Relaxed structures from a DFT study of Ba on C's site in SiC (P63mc)

They can include metastable forms and reference structures, such as a clean host or a free molecule. Learned potentials proposed many of the starting structures, and made any amorphous part.

A periodic cell (BaC47Si48, charge +5, atomic moments summing to 0.4 μB), relaxed in r2SCAN:
96
Lattice="0 0 10.0772 9.2335 5.3309 0 0 10.6619 0" pbc="T T T"
Ba 0.013 0.009 1.671
C 1.554 2.673 1.88
C 4.595 2.653 1.887
C 3.076 5.331 1.868
C 6.137 5.337 1.881
C 1.536 7.974 1.878
C 4.636 7.982 1.885
C 7.674 8.006 1.878
C 3.091 10.673 1.88
C 6.153 10.66 1.868
C 9.23 10.686 1.885
C 7.69 13.309 1.882
Si 4.545 4.421 2.523
Si 1.55 4.509 2.525
Si 3.123 7.059 2.523
Si 4.679 9.752 2.525
Si 7.674 9.838 2.523
Si 6.1 12.388 2.524
Si 3.077 1.777 2.557
Si 6.152 7.109 2.556
Si 9.231 12.436 2.557
Si 7.061 4.077 2.804
Si 9.23 7.856 2.809
Si 2.184 9.398 2.808
C 3.077 1.777 4.433
C 1.538 4.449 4.414
C 4.611 4.439 4.411
C 3.083 7.102 4.411
C 6.154 7.108 4.433
C 4.622 9.77 4.414
C 7.692 9.781 4.411
C 6.149 12.436 4.411
C 9.232 12.438 4.433
C 0 1.802 4.473
C 7.669 4.428 4.474
C 1.56 9.761 4.473
Si 0 0 5.036
Si 1.585 2.696 5.081
Si 4.617 2.666 5.058
Si 3.077 5.33 5.059
Si 6.103 5.357 5.08
Si 1.543 7.94 5.08
Si 4.614 7.997 5.057
Si 7.647 8.028 5.08
Si 3.128 10.687 5.081
Si 6.155 10.662 5.059
Si 9.232 10.66 5.057
Si 7.691 13.27 5.08
C 1.551 2.7 6.933
C 4.617 2.666 6.934
C 3.076 5.329 6.935
C 6.117 5.324 6.931
C 1.562 7.967 6.931
C 4.614 7.997 6.933
C 7.681 8.031 6.931
C 3.113 10.655 6.932
C 6.153 10.662 6.935
C 9.232 10.66 6.933
C 7.669 13.298 6.932
C 9.23 5.329 7.009
Si 1.666 0.962 7.492
Si 7.566 6.293 7.492
Si -0.001 8.736 7.492
Si 6.141 3.546 7.564
Si 0 3.57 7.564
Si 3.099 3.57 7.571
Si 1.542 6.192 7.569
Si 4.591 6.23 7.57
Si 3.091 8.877 7.564
Si 6.133 8.902 7.569
Si 7.69 11.523 7.57
Si 4.641 11.561 7.57
Si 9.231 5.33 9.002
C 1.556 0.899 9.404
C 7.677 6.23 9.405
C 0 8.865 9.405
C 6.145 3.548 9.453
C 0 3.565 9.453
C 3.077 3.555 9.459
C 1.541 6.22 9.458
C 4.617 6.218 9.458
C 3.087 8.88 9.453
C 6.157 8.887 9.458
C 4.617 11.55 9.459
C 7.693 11.552 9.458
Si 1.53 2.692 10.049
Si 6.136 5.31 10.048
Si 1.565 7.989 10.048
Si 7.701 8.023 10.048
Si 3.095 10.642 10.048
Si 7.666 13.321 10.048
Si 4.603 2.658 10.073
Si 3.077 5.331 10.06
Si 4.629 7.989 10.073
Si 6.155 10.662 10.06
Si 9.232 10.677 10.073

A periodic cell (BaC47Si48, charge -2), relaxed in r2SCAN:
96
Lattice="0 0 10.0772 9.2335 5.3309 0 0 10.6619 0" pbc="T T T"
Si 4.612 2.668 0
Si 3.08 5.322 0
Si 1.533 7.997 0.001
Si 4.623 8.002 0
Si 6.154 10.653 0.001
Si 7.704 13.327 0
Si 0 1.776 1.574
C 1.593 2.695 1.88
C 0.001 5.322 1.864
C 3.086 5.338 1.885
C 6.162 5.332 1.863
C 1.542 7.987 1.888
C 4.608 7.999 1.886
C 7.642 8.025 1.876
C 0 10.6 1.877
C 3.073 10.664 1.865
C 6.15 10.667 1.887
C 4.628 13.327 1.886
C 7.694 13.315 1.887
Si 4.628 4.447 2.508
Si 1.546 4.451 2.506
Si 0.001 7.093 2.508
Si 3.078 7.107 2.546
Si 6.141 7.106 2.504
Si 1.544 9.762 2.507
Si 4.606 9.778 2.508
Si 7.689 9.782 2.505
Si 3.09 12.438 2.507
Si 6.156 12.437 2.546
Si 7.688 15.09 2.504
Ba 0.022 1.78 4.363
C 7.649 4.429 4.378
C 1.527 4.484 4.379
C 4.66 4.466 4.376
C 0.001 7.057 4.379
C 3.08 7.107 4.433
C 6.123 7.071 4.378
C 1.583 9.767 4.378
C 4.576 9.796 4.379
C 7.713 9.815 4.377
C 3.107 12.405 4.379
C 6.158 12.437 4.432
Si 0.004 5.326 5.028
Si 6.159 5.331 5.028
Si 3.076 10.664 5.029
Si 4.632 2.707 5.071
Si 3.124 5.321 5.072
Si 1.509 7.967 5.071
Si 4.608 8.036 5.069
Si 6.119 10.646 5.07
Si 7.726 13.294 5.069
Si 2.284 3.095 5.342
Si 6.964 8.417 5.337
Si 0 9.81 5.34
C 0.003 5.337 6.913
C 6.151 5.325 6.912
C 3.086 10.658 6.914
C 0 0.014 6.981
C 1.528 2.658 6.978
C 3.093 5.373 6.967
C 1.573 7.963 6.965
C 4.577 7.988 6.961
C 7.708 7.988 6.982
C 6.145 10.704 6.963
C 4.664 13.314 6.967
C 7.67 13.293 6.962
Si 0.003 3.569 7.544
Si 3.124 3.578 7.523
Si 7.681 6.21 7.543
Si 0.003 8.833 7.525
Si 6.114 8.909 7.525
Si 1.555 11.542 7.544
Si 1.558 6.215 7.58
Si 4.616 6.237 7.578
Si 3.072 8.873 7.579
Si 7.683 11.546 7.579
Si 4.625 11.564 7.581
Si 6.173 14.201 7.579
C 0.001 3.602 9.402
C 3.092 3.56 9.438
C 7.653 6.193 9.399
C 0.002 8.866 9.437
C 6.142 8.893 9.437
C 1.582 11.524 9.403
C 1.542 6.216 9.468
C 4.62 6.223 9.465
C 3.077 8.883 9.467
C 7.694 11.547 9.466
C 4.617 11.551 9.468
C 6.163 14.213 9.466
Si -0.001 0.023 10.024
Si 1.518 2.652 10.026
Si 7.717 7.981 10.023
Si 0.002 5.335 10.065
Si 6.152 5.326 10.063
Si 3.084 10.658 10.065

A periodic cell (BaC47Si48, atomic moments summing to 0.9 μB), relaxed in r2SCAN:
96
Lattice="0 0 10.0772 9.2335 5.3309 0 0 10.6619 0" pbc="T T T"
Si 4.616 2.664 0.002
Si 3.079 5.328 0.001
Si 1.538 7.997 0.001
Si 4.621 7.999 0
Si 6.156 10.658 0
Si 7.699 13.326 0
Si 0.002 1.775 1.579
C 1.593 2.696 1.888
C 0.002 5.322 1.874
C 3.089 5.339 1.887
C 6.163 5.333 1.874
C 1.542 7.985 1.886
C 4.611 8 1.886
C 7.646 8.025 1.885
C 0.002 10.601 1.885
C 3.072 10.665 1.874
C 6.149 10.668 1.886
C 4.628 13.329 1.887
C 7.695 13.315 1.886
Si 4.627 4.446 2.506
Si 1.552 4.452 2.5
Si 0.002 7.096 2.505
Si 3.08 7.108 2.521
Si 6.142 7.11 2.5
Si 1.544 9.757 2.501
Si 4.609 9.778 2.504
Si 7.684 9.784 2.5
Si 3.092 12.442 2.502
Si 6.157 12.437 2.521
Si 7.69 15.087 2.499
Ba 9.23 7.099 4.346
C 7.656 4.426 4.392
C 1.537 4.485 4.392
C 4.644 4.457 4.389
C 0.004 7.072 4.388
C 3.082 7.11 4.414
C 6.125 7.079 4.391
C 1.581 9.756 4.39
C 4.591 9.791 4.388
C 7.703 9.816 4.389
C 3.114 12.414 4.393
C 6.16 12.438 4.415
Si 0.001 5.334 5.042
Si 6.153 5.327 5.042
Si 3.083 10.658 5.041
Si 4.662 2.693 5.056
Si 3.126 5.354 5.056
Si 1.537 7.95 5.057
Si 4.585 8.027 5.059
Si 6.118 10.68 5.057
Si 7.707 13.279 5.059
Si 2.252 3.077 5.333
Si 6.983 8.408 5.332
Si 0.002 9.831 5.334
C 0.002 5.341 6.914
C 6.146 5.323 6.914
C 3.087 5.356 6.946
C 1.562 7.973 6.947
C 4.59 7.99 6.947
C 3.088 10.655 6.913
C 6.147 10.689 6.947
C 4.644 13.319 6.947
C 7.676 13.303 6.949
C 1.536 2.661 6.969
C 9.232 5.335 6.969
C 7.7 7.989 6.97
Si 0.003 3.578 7.545
Si 7.673 6.203 7.547
Si 1.563 11.536 7.546
Si 3.124 3.579 7.578
Si 1.552 6.214 7.577
Si 4.616 6.231 7.575
Si 0.001 8.83 7.572
Si 3.075 8.876 7.576
Si 6.113 8.909 7.572
Si 7.686 11.547 7.576
Si 4.62 11.559 7.577
Si 6.167 14.205 7.576
C 0.002 3.601 9.399
C 7.653 6.192 9.4
C 1.583 11.525 9.401
C 3.089 3.558 9.454
C 1.544 6.219 9.463
C 4.617 6.222 9.461
C 0.003 8.871 9.451
C 3.079 8.881 9.463
C 6.149 8.891 9.45
C 7.694 11.55 9.463
C 4.62 11.551 9.463
C 6.159 14.211 9.461
Si 0.001 0.03 10.029
Si 1.512 2.648 10.031
Si 7.724 7.978 10.028
Si 0.002 5.336 10.063
Si 6.151 5.325 10.063
Si 3.085 10.657 10.064

A periodic cell (BaC47Si48, charge +2, atomic moments summing to 0.9 μB), relaxed in r2SCAN:
96
Lattice="0 0 10.0772 9.2335 5.3309 0 0 10.6619 0" pbc="T T T"
Si 3.086 5.338 0.004
Si 1.544 7.985 0.003
Si 4.608 7.998 0.002
Si 6.15 10.669 0.002
Si 4.629 13.327 0.004
Si 7.694 13.316 0.003
Si 0.004 1.776 1.637
C 1.582 2.687 1.867
C 0.002 5.321 1.88
C 3.088 5.335 1.888
C 6.163 5.333 1.879
C 1.54 7.986 1.886
C 4.611 8.001 1.886
C 7.658 8.017 1.866
C 0.002 10.616 1.866
C 3.071 10.665 1.879
C 6.149 10.665 1.886
C 4.628 13.33 1.888
C 7.698 13.316 1.886
Si 4.626 4.445 2.509
Si 1.548 4.455 2.496
Si 0.002 7.096 2.506
Si 3.079 7.106 2.513
Si 6.137 7.106 2.494
Si 1.55 9.755 2.496
Si 4.608 9.778 2.505
Si 7.686 9.789 2.495
Si 3.098 12.436 2.496
Si 6.158 12.438 2.514
Si 7.685 15.088 2.493
C 7.667 4.433 4.39
C 1.537 4.471 4.391
C 4.645 4.457 4.396
C 0.004 7.076 4.394
C 3.081 7.106 4.404
C 6.129 7.09 4.394
Ba 9.216 7.107 4.38
C 1.574 9.748 4.392
C 4.593 9.789 4.395
C 7.693 9.811 4.393
C 3.115 12.418 4.391
C 6.162 12.438 4.405
Si 0.001 5.331 5.049
Si 6.157 5.33 5.05
Si 1.55 7.941 5.048
Si 3.08 10.659 5.048
Si 6.113 10.7 5.048
Si 4.674 13.351 5.05
Si 3.134 5.362 5.051
Si 4.563 8.021 5.052
Si 7.698 13.267 5.054
Si 2.243 3.068 5.327
Si 6.984 8.407 5.329
Si 0 9.845 5.328
C 0.004 5.336 6.921
C 6.15 5.324 6.921
C 3.09 5.353 6.94
C 1.557 7.975 6.937
C 4.591 7.992 6.94
C 3.083 10.659 6.92
C 6.146 10.684 6.936
C 4.642 13.32 6.939
C 7.681 13.303 6.941
C 0 -0.001 6.968
C 1.541 2.665 6.969
C 7.696 7.994 6.962
Si 0.004 3.578 7.552
Si 3.136 3.585 7.585
Si 1.552 6.212 7.575
Si 4.62 6.229 7.575
Si 7.673 6.204 7.55
Si 0.001 8.82 7.582
Si 3.07 8.881 7.574
Si 6.101 8.914 7.583
Si 1.562 11.538 7.554
Si 7.689 11.543 7.574
Si 4.617 11.559 7.575
Si 6.169 14.207 7.574
C 0.004 3.574 9.424
C 7.677 6.207 9.422
C 6.132 8.9 9.45
C 1.56 11.54 9.426
C 3.108 3.569 9.455
C 1.546 6.213 9.459
C 4.622 6.225 9.46
C 0.004 8.853 9.452
C 3.074 8.884 9.46
C 7.694 11.543 9.46
C 4.615 11.555 9.46
C 6.165 14.213 9.459
Si 1.563 2.677 10.009
Si 7.677 8.006 10.005
Si 0.002 10.637 10.006
Si 0.003 5.336 10.069
Si 6.152 5.326 10.068
Si 3.085 10.658 10.07

A periodic cell (BaC47Si48, charge +2, atomic moments summing to 1.8 μB), relaxed in r2SCAN:
96
Lattice="0 0 10.0772 9.2335 5.3309 0 0 10.6619 0" pbc="T T T"
Si 3.087 5.338 0.004
Si 1.544 7.984 0.004
Si 4.608 7.997 0.004
Si 6.15 10.669 0.004
Si 4.63 13.328 0.004
Si 7.693 13.316 0.004
Si -0.001 1.775 1.617
C 1.578 2.686 1.864
C 0.001 5.323 1.881
C 3.086 5.334 1.887
C 6.162 5.332 1.881
C 1.54 7.985 1.887
C 4.61 7.999 1.886
C 7.657 8.017 1.864
C 0.001 10.616 1.863
C 3.074 10.663 1.881
C 6.149 10.666 1.886
C 4.626 13.33 1.887
C 7.696 13.318 1.887
Si 4.624 4.445 2.507
Si 1.547 4.456 2.496
Si 0 7.098 2.507
Si 3.079 7.106 2.515
Si 6.137 7.105 2.495
Si 1.549 9.756 2.495
Si 4.61 9.775 2.507
Si 7.686 9.788 2.495
Si 3.096 12.436 2.495
Si 6.157 12.437 2.515
Si 7.685 15.088 2.495
Ba 0.013 1.777 4.353
C 1.54 4.476 4.391
C 4.641 4.454 4.394
C 0.002 7.078 4.395
C 3.079 7.107 4.405
C 6.123 7.086 4.391
C 1.569 9.758 4.39
C 4.593 9.786 4.395
C 7.698 9.807 4.39
C 3.108 12.42 4.391
C 6.158 12.437 4.405
C 7.662 15.084 4.391
Si 0.003 5.332 5.048
Si 6.154 5.328 5.048
Si 3.128 5.364 5.049
Si 1.545 7.941 5.049
Si 4.566 8.02 5.049
Si 3.081 10.66 5.049
Si 6.112 10.691 5.049
Si 4.672 13.35 5.05
Si 7.692 13.268 5.049
Si 2.241 3.069 5.331
Si 7.006 8.391 5.325
Si 9.232 15.194 5.327
C 0.002 5.335 6.922
C 6.153 5.327 6.921
C 3.089 5.352 6.94
C 1.556 7.976 6.939
C 4.596 7.992 6.938
C 3.085 10.658 6.922
C 6.149 10.683 6.939
C 4.644 13.322 6.94
C 7.683 13.308 6.938
C 1.542 2.665 6.975
C 7.694 7.996 6.976
C 0.001 10.659 6.976
Si 0.003 3.579 7.554
Si 3.136 3.584 7.587
Si 1.55 6.212 7.574
Si 4.621 6.229 7.574
Si 7.675 6.206 7.555
Si 0.003 8.82 7.586
Si 3.072 8.879 7.574
Si 6.103 8.916 7.586
Si 1.565 11.536 7.553
Si 7.69 11.544 7.574
Si 4.619 11.559 7.574
Si 6.169 14.21 7.574
C 0.002 3.576 9.426
C 7.677 6.207 9.426
C 1.562 11.538 9.426
C 3.109 3.569 9.455
C 1.546 6.212 9.46
C 4.622 6.225 9.459
C 0.003 8.85 9.454
C 3.074 8.883 9.46
C 6.128 8.902 9.454
C 7.693 11.545 9.46
C 4.617 11.556 9.46
C 6.166 14.214 9.46
Si 1.564 2.678 10.005
Si 7.672 8.009 10.005
Si 0.001 10.633 10.005
Si 0.002 5.338 10.071
Si 6.15 5.326 10.071
Si 3.087 10.656 10.07

A periodic cell (BaC47Si48, charge +4), relaxed in r2SCAN:
96
Lattice="0 0 10.0772 9.2335 5.3309 0 0 10.6619 0" pbc="T T T"
Si 3.087 5.348 0.006
Si 1.549 7.98 0.006
Si 4.599 7.997 0.007
Si 6.145 10.678 0.005
Si 4.636 13.326 0.006
Si 7.685 13.311 0.007
Si 0 1.775 1.779
C 1.557 2.676 1.859
C 4.62 2.67 1.888
C 0.001 5.326 1.886
C 3.083 5.332 1.889
C 6.16 5.333 1.885
C 1.538 7.992 1.888
C 4.614 8 1.889
C 7.677 8.006 1.86
C 0 10.639 1.861
C 3.073 10.665 1.886
C 6.152 10.663 1.888
C 7.697 13.323 1.89
Si 4.621 4.445 2.508
Si 1.544 4.465 2.496
Si 0 7.102 2.509
Si 3.077 7.108 2.506
Si 6.133 7.099 2.496
Si 1.558 9.757 2.497
Si 4.612 9.777 2.508
Si 7.69 9.797 2.497
Si 3.1 12.431 2.495
Si 6.155 12.439 2.505
Si 7.675 15.089 2.497
C 1.544 4.471 4.401
C 4.642 4.457 4.401
C 0.003 7.08 4.403
C 3.08 7.107 4.398
C 6.133 7.092 4.4
C 1.57 9.749 4.397
C 4.595 9.791 4.402
C 7.692 9.811 4.397
C 3.106 12.428 4.399
C 6.156 12.441 4.398
C 7.672 15.09 4.402
Ba 9.2 7.108 4.521
Si 3.136 5.378 5.047
Si 1.558 7.926 5.048
Si 6.107 10.714 5.047
Si 4.687 13.353 5.046
Si 6.154 5.33 5.062
Si 4.551 8.023 5.052
Si 3.08 10.659 5.061
Si 9.232 10.665 5.064
Si 7.685 13.257 5.053
Si 2.248 3.072 5.327
Si 6.972 8.417 5.327
Si 0.005 9.834 5.325
C 3.084 5.349 6.931
C 6.15 5.327 6.931
C 1.552 7.977 6.932
C 4.592 7.993 6.936
C 3.08 10.659 6.931
C 6.145 10.684 6.931
C 9.232 10.667 6.933
C 4.636 13.323 6.93
C 7.681 13.309 6.937
C 1.542 2.668 6.958
C 7.688 7.996 6.955
C 9.23 15.987 6.955
Si 0 3.581 7.554
Si 3.14 3.59 7.593
Si 1.546 6.211 7.577
Si 4.619 6.23 7.575
Si 7.669 6.205 7.554
Si 0 8.812 7.593
Si 3.069 8.881 7.576
Si 6.092 8.921 7.591
Si 1.562 11.538 7.553
Si 7.686 11.544 7.577
Si 4.613 11.559 7.576
Si 6.167 14.211 7.575
C 1.54 0.889 9.438
C 0.001 3.555 9.439
C 7.692 6.218 9.439
C 3.113 3.574 9.458
C 1.542 6.21 9.46
C 4.622 6.227 9.459
C 0.002 8.846 9.458
C 3.07 8.887 9.459
C 6.123 8.906 9.456
C 7.692 11.542 9.46
C 4.61 11.557 9.458
C 6.165 14.217 9.459
Si 1.581 2.689 9.985
Si 7.652 8.02 9.985
Si -0.001 10.614 9.984
Si 0 5.339 10.074
Si 6.148 5.327 10.074
Si 3.085 10.658 10.075

A periodic cell (BaC47Si48, charge +4, atomic moments summing to 0.8 μB), relaxed in r2SCAN:
96
Lattice="0 0 10.0772 9.2335 5.3309 0 0 10.6619 0" pbc="T T T"
Si 3.086 5.342 0.005
Si 1.548 7.984 0.004
Si 4.606 7.996 0.004
Si 6.151 10.672 0.004
Si 4.632 13.325 0.005
Si 7.69 13.315 0.004
Si 0.002 1.776 1.604
C 1.578 2.686 1.868
C 0.003 5.323 1.893
C 3.089 5.334 1.888
C 6.163 5.333 1.892
C 1.54 7.987 1.887
C 4.612 8.001 1.887
C 7.661 8.016 1.866
C 0.002 10.619 1.866
C 3.073 10.665 1.892
C 6.149 10.664 1.887
C 4.627 13.332 1.888
C 7.698 13.317 1.887
Si 4.623 4.444 2.504
Si 1.553 4.455 2.488
Si 0.001 7.1 2.504
Si 3.079 7.107 2.495
Si 6.138 7.109 2.487
Si 1.546 9.754 2.488
Si 4.612 9.775 2.504
Si 7.683 9.787 2.488
Si 3.098 12.442 2.488
Si 6.157 12.437 2.495
Si 7.689 15.085 2.487
Ba 9.224 7.1 4.301
C 1.549 4.466 4.406
C 4.635 4.451 4.404
C 0.003 7.087 4.403
C 3.08 7.108 4.391
C 6.134 7.097 4.404
C 1.562 9.753 4.404
C 4.601 9.783 4.403
C 7.691 9.8 4.404
C 3.106 12.433 4.405
C 6.158 12.437 4.391
C 7.677 15.087 4.405
Si 3.137 5.383 5.046
Si 1.56 7.924 5.045
Si 4.548 8.018 5.048
Si 6.106 10.712 5.046
Si 4.693 13.348 5.045
Si 7.681 13.253 5.048
Si 0.002 5.337 5.065
Si 6.152 5.326 5.065
Si 3.086 10.657 5.064
Si 2.197 3.043 5.321
Si 7.031 8.38 5.321
Si 0.002 9.892 5.321
C 0.002 5.339 6.925
C 3.086 5.342 6.927
C 6.148 5.324 6.926
C 1.548 7.982 6.928
C 4.601 7.995 6.93
C 3.087 10.656 6.925
C 6.149 10.674 6.928
C 4.633 13.325 6.927
C 7.687 13.312 6.93
C 1.543 2.666 6.96
C 7.692 7.996 6.958
C 0 10.656 6.958
Si 0.002 3.59 7.558
Si 3.144 3.59 7.614
Si 1.545 6.211 7.577
Si 4.623 6.226 7.577
Si 7.664 6.199 7.558
Si 0.002 8.81 7.613
Si 3.071 8.884 7.577
Si 6.094 8.92 7.612
Si 1.573 11.53 7.558
Si 7.693 11.542 7.577
Si 4.615 11.556 7.577
Si 6.167 14.214 7.577
C 0.003 3.575 9.424
C 7.677 6.207 9.424
C 1.561 11.539 9.425
C 3.106 3.568 9.462
C 1.546 6.214 9.459
C 4.62 6.225 9.459
C 0.004 8.855 9.461
C 3.075 8.883 9.459
C 6.133 8.9 9.46
C 7.693 11.545 9.459
C 4.618 11.556 9.459
C 6.164 14.212 9.459
Si 1.562 2.677 10.005
Si 7.676 8.007 10.004
Si 0.001 10.637 10.004
Si 0.002 5.338 10.072
Si 6.15 5.325 10.071
Si 3.087 10.657 10.072

A periodic cell (BaC47Si48, charge -1, atomic moments summing to 0.4 μB), relaxed in r2SCAN:
96
Lattice="0 0 10.0772 9.2335 5.3309 0 0 10.6619 0" pbc="T T T"
Si 4.617 7.994 0.006
Si 6.156 10.663 0.006
Si 0.005 1.773 1.598
C 1.598 2.692 1.881
C 3.084 5.333 1.882
C 6.162 5.337 1.87
C 1.542 7.985 1.882
C 4.607 7.998 1.891
C 7.644 8.025 1.895
C 0.006 10.598 1.882
C 3.078 10.66 1.87
C 6.149 10.669 1.891
C 9.23 10.652 1.87
C 4.629 13.33 1.882
C 7.698 13.32 1.883
Si 1.544 4.447 2.502
Si 4.626 4.447 2.505
Si 0 7.095 2.504
Si 3.072 7.099 2.529
Si 6.138 7.11 2.504
Si 1.549 9.755 2.502
Si 4.61 9.776 2.51
Si 7.682 9.785 2.505
Si 3.096 12.437 2.502
Si 6.159 12.447 2.529
Si 7.69 15.095 2.501
Ba 0.031 1.774 4.35
C 1.506 4.465 4.376
C 4.656 4.468 4.373
C 7.654 4.459 4.379
C -0.001 7.063 4.377
C 3.062 7.087 4.418
C 6.115 7.089 4.397
C 1.592 9.758 4.38
C 4.602 9.783 4.395
C 7.689 9.819 4.397
C 3.111 12.394 4.379
C 6.163 12.467 4.418
Si 0.001 5.335 5.035
Si 6.15 5.328 5.035
Si 3.086 10.655 5.035
Si 6.116 10.715 5.05
Si 4.626 2.712 5.07
Si 3.117 5.303 5.072
Si 1.51 7.965 5.066
Si 4.553 8.008 5.05
Si 7.734 13.31 5.071
Si 2.275 3.083 5.338
Si 6.995 8.399 5.322
Si 0.003 9.823 5.336
C 0.004 5.34 6.912
C 6.148 5.323 6.913
C 4.601 7.996 6.943
C 3.086 10.656 6.913
C 6.149 10.677 6.943
C 1.518 2.654 6.973
C 3.093 5.371 6.965
C 9.23 5.353 6.975
C 1.573 7.968 6.958
C 7.692 7.996 6.967
C 4.661 13.31 6.963
C 7.671 13.295 6.961
Si 0.004 3.579 7.548
Si 3.122 3.576 7.531
Si 7.672 6.204 7.549
Si 0.002 8.837 7.533
Si 1.56 6.218 7.58
Si 4.616 6.233 7.576
Si 3.076 8.874 7.574
Si 6.112 8.909 7.59
Si 1.558 11.541 7.552
Si 7.686 11.547 7.574
Si 4.625 11.558 7.575
Si 6.17 14.198 7.579
C 0.003 3.599 9.403
C 3.096 3.56 9.439
C 7.655 6.193 9.402
C 0.005 8.865 9.438
C 1.583 11.524 9.409
C 1.54 6.215 9.465
C 4.622 6.223 9.462
C 3.082 8.881 9.461
C 6.147 8.891 9.465
C 4.62 11.547 9.462
C 7.694 11.546 9.461
C 6.162 14.217 9.464
Si 0.002 0.02 10.026
Si 1.524 2.653 10.026
Si 7.732 7.973 10.039
Si 4.615 2.667 10.073
Si 0 5.334 10.064
Si 3.079 5.322 10.073
Si 6.153 5.328 10.064
Si 1.536 7.994 10.074
Si 3.087 10.655 10.065
Si 7.704 13.329 10.073

A periodic cell (BaC47Si48, charge +1, atomic moments summing to 0.4 μB), relaxed in r2SCAN:
96
Lattice="0 0 10.0772 9.2335 5.3309 0 0 10.6619 0" pbc="T T T"
Si 3.08 5.332 0.001
Si 1.543 7.994 0.001
Si 4.618 7.995 0.001
Si 6.157 10.664 0.001
Si 4.62 13.325 0.001
Si 7.695 13.326 0.001
Si 0.003 1.778 1.581
C 1.592 2.696 1.889
C 0.001 5.322 1.88
C 3.089 5.337 1.885
C 6.165 5.333 1.881
C 1.542 7.985 1.886
C 4.612 8.001 1.886
C 7.648 8.026 1.89
C 0.003 10.605 1.893
C 3.072 10.665 1.881
C 6.148 10.667 1.885
C 4.627 13.331 1.886
C 7.697 13.316 1.886
Si 4.625 4.445 2.504
Si 1.553 4.454 2.496
Si 0.001 7.097 2.504
Si 3.082 7.107 2.506
Si 6.142 7.111 2.496
Si 1.544 9.753 2.497
Si 4.611 9.776 2.503
Si 7.681 9.786 2.497
Si 3.092 12.444 2.497
Si 6.155 12.439 2.506
Si 7.692 15.085 2.497
Ba 9.23 7.09 4.342
C 7.662 4.426 4.4
C 1.536 4.485 4.394
C 4.636 4.451 4.392
C 0.003 7.085 4.394
C 3.087 7.108 4.402
C 6.135 7.079 4.395
C 1.577 9.751 4.398
C 4.6 9.785 4.392
C 7.697 9.817 4.396
C 3.101 12.415 4.394
C 6.154 12.441 4.401
Si 0.001 5.341 5.047
Si 6.147 5.322 5.048
Si 1.556 7.938 5.049
Si 3.088 10.655 5.047
Si 6.119 10.696 5.049
Si 3.122 5.362 5.051
Si 4.575 8.021 5.053
Si 7.688 13.269 5.052
Si 4.665 13.35 5.051
Si 2.223 3.062 5.325
Si 7.007 8.392 5.327
Si 0.003 9.856 5.33
C 0.001 5.342 6.913
C 3.084 5.348 6.94
C 6.145 5.322 6.914
C 1.555 7.979 6.938
C 4.599 7.992 6.94
C 3.091 10.654 6.913
C 6.152 10.681 6.938
C 4.637 13.322 6.939
C 7.682 13.311 6.94
C 1.537 2.661 6.968
C 9.232 5.333 6.965
C 7.697 7.991 6.969
Si 0.002 3.585 7.55
Si 3.125 3.579 7.597
Si 1.548 6.215 7.575
Si 4.615 6.227 7.574
Si 7.666 6.201 7.552
Si 0.002 8.828 7.601
Si 3.077 8.877 7.574
Si 6.111 8.911 7.598
Si 1.571 11.533 7.55
Si 7.69 11.548 7.575
Si 4.621 11.557 7.574
Si 6.163 14.208 7.575
C 0.002 3.6 9.402
C 7.655 6.194 9.402
C 1.582 11.526 9.402
C 3.092 3.56 9.462
C 1.542 6.218 9.459
C 4.619 6.221 9.458
C 0.005 8.871 9.463
C 3.08 8.882 9.459
C 6.146 8.893 9.462
C 4.62 11.551 9.459
C 7.696 11.551 9.459
C 6.16 14.213 9.459
Si 0.001 0.035 10.032
Si 1.514 2.65 10.03
Si 7.724 7.979 10.031
Si 0.001 5.336 10.064
Si 6.152 5.326 10.065
Si 3.086 10.657 10.064

A periodic cell (BaC47Si48, charge +1, atomic moments summing to 1.4 μB), relaxed in r2SCAN:
96
Lattice="0 0 10.0772 9.2335 5.3309 0 0 10.6619 0" pbc="T T T"
Si 3.086 5.335 0.001
Si 1.542 7.987 0
Si 4.612 7.999 0
Si 6.151 10.665 0
Si 4.626 13.328 0.001
Si 7.697 13.319 0.001
Si 0.001 1.776 1.642
C 1.581 2.688 1.864
C 0.002 5.324 1.875
C 3.086 5.335 1.885
C 6.161 5.331 1.875
C 1.542 7.987 1.885
C 4.613 7.998 1.885
C 7.656 8.018 1.864
C 0.002 10.614 1.864
C 3.075 10.664 1.875
C 6.151 10.666 1.885
C 4.626 13.328 1.886
C 7.696 13.319 1.886
Si 4.624 4.445 2.508
Si 1.546 4.457 2.499
Si 0.002 7.098 2.508
Si 3.08 7.107 2.523
Si 6.14 7.102 2.5
Si 1.552 9.758 2.5
Si 4.611 9.776 2.508
Si 7.69 9.789 2.5
Si 3.095 12.434 2.5
Si 6.157 12.437 2.524
Si 7.683 15.09 2.5
C 7.66 4.43 4.39
C 1.537 4.48 4.389
C 4.646 4.457 4.39
C 0.004 7.071 4.39
C 3.083 7.11 4.412
C 6.13 7.08 4.389
Ba 9.23 7.104 4.4
C 1.578 9.758 4.387
C 4.589 9.792 4.39
C 7.703 9.813 4.386
C 3.109 12.416 4.389
C 6.161 12.438 4.412
Si 0.002 5.331 5.045
Si 6.154 5.328 5.045
Si 3.081 10.66 5.044
Si 3.128 5.357 5.053
Si 1.54 7.947 5.055
Si 4.582 8.027 5.057
Si 6.115 10.683 5.055
Si 7.706 13.276 5.057
Si 4.665 13.354 5.053
Si 2.258 3.08 5.332
Si 6.974 8.414 5.333
Si 0.003 9.822 5.335
C 0.001 5.335 6.923
C 6.152 5.326 6.923
C 3.088 5.357 6.943
C 1.564 7.971 6.944
C 4.588 7.989 6.945
C 3.083 10.657 6.923
C 6.147 10.693 6.944
C 4.645 13.319 6.943
C 7.675 13.303 6.946
C 1.536 2.662 6.97
C 9.232 5.335 6.971
C 7.7 7.99 6.971
Si 0.003 3.572 7.549
Si 1.558 11.54 7.55
Si 3.131 3.582 7.564
Si 1.554 6.213 7.575
Si 4.615 6.232 7.573
Si 7.678 6.207 7.554
Si 0.002 8.822 7.558
Si 3.073 8.873 7.574
Si 6.105 8.914 7.557
Si 7.684 11.548 7.574
Si 4.621 11.561 7.575
Si 6.168 14.204 7.574
C 0.002 3.575 9.425
C 3.107 3.568 9.446
C 7.675 6.206 9.427
C 0.004 8.852 9.442
C 6.131 8.901 9.442
C 1.56 11.538 9.425
C 1.544 6.212 9.461
C 4.622 6.225 9.46
C 3.074 8.884 9.461
C 7.694 11.544 9.461
C 4.615 11.554 9.462
C 6.165 14.214 9.46
Si 1.562 2.677 10.005
Si 7.672 8.008 10.004
Si 0 10.633 10.005
Si 0.002 5.336 10.069
Si 6.15 5.325 10.069
Si 3.085 10.657 10.069
